Relaxed point defects in ZnMgSn2O6 (R3)

Each is one defect in a periodic cell, named by the atoms that it adds and removes. Nearby atoms may have rearranged, and its site needn't be the most stable one. Unless it was free, the lattice is the bulk crystal's, which may come from another functional.

One Zn vacancy (Mg8O48Sn16Zn7, net moment 2 μB), relaxed in r2SCAN:
79
Lattice="5.2534 9.0992 0 0 -18.1984 0 0 6.0661 -9.356" pbc="T T T"
Zn 2.642 -7.577 -9.314
Zn 2.624 1.501 -9.314
Zn 5.241 6.077 -9.314
Sn 0 -6.066 -8.602
Sn 2.663 -1.567 -8.585
Sn 0.026 3.09 -8.585
Sn 2.564 7.577 -8.585
O 1.029 -7.541 -7.664
O 3.464 -6.217 -7.674
O 0.763 -4.438 -7.664
O 0.833 -1.666 -7.679
O 3.391 0.109 -7.674
O 1.027 1.555 -7.679
O 3.462 2.88 -7.664
O 3.652 6.108 -7.674
O 3.394 9.211 -7.679
O 0.857 -10.686 -7.58
O 3.572 -3.014 -7.58
O 0.824 4.601 -7.58
Mg 2.612 -4.572 -6.851
Mg 0 0 -6.885
Mg 5.241 0.024 -6.851
Mg 2.654 4.548 -6.851
Sn 0 -12.132 -6.407
Sn 2.638 -7.587 -6.311
Sn 2.617 1.509 -6.311
Sn 5.252 6.078 -6.311
O 1.881 -5.938 -5.353
O 4.2 -4.493 -5.352
O 4.515 -1.391 -5.352
O 1.567 0.038 -5.352
O 4.424 1.34 -5.353
O 4.202 4.598 -5.353
O 1.791 5.884 -5.352
O 4.502 7.723 -5.352
O 4.437 10.438 -5.352
O 1.586 -9.032 -5.321
O 1.776 -3.21 -5.321
O 1.892 3.143 -5.321
Zn 2.614 -10.63 -4.677
Zn 0 -6.066 -4.666
Zn 5.248 -6.048 -4.677
Zn 2.645 -1.521 -4.677
Sn 2.636 -4.546 -3.928
Sn 0 0 -3.915
Sn 5.252 -0.01 -3.928
Sn 2.619 4.555 -3.928
O 0.829 -13.79 -2.99
O 1.022 -10.585 -2.99
O 3.454 -9.247 -2.99
O 0.764 -7.471 -2.993
O 3.662 -6.033 -3.016
O 0.834 -4.702 -2.993
O 3.403 -2.922 -2.99
O 1.028 -1.485 -2.99
O 3.451 -0.155 -3.016
O 0.772 1.632 -2.99
O 3.655 3.074 -2.993
O 3.393 6.188 -3.016
Mg 0 -12.132 -2.196
Mg 2.622 -7.582 -2.211
Mg 0.002 -3.038 -2.211
Mg 2.63 1.52 -2.211
Sn 0.015 -15.155 -1.638
Sn 2.61 -10.608 -1.638
Sn 0 -6.066 -1.643
Sn 2.628 -1.535 -1.638
O 1.57 -12.095 -0.674
O 1.868 -8.971 -0.672
O 4.097 -7.43 -0.724
O 1.795 -6.252 -0.66
O 4.501 -4.411 -0.674
O 1.582 -2.996 -0.672
O 4.437 -1.692 -0.674
O 2.024 0.167 -0.724
O 4.195 1.572 -0.66
O 1.803 2.868 -0.672
O 4.517 4.68 -0.66
O 4.386 7.263 -0.724
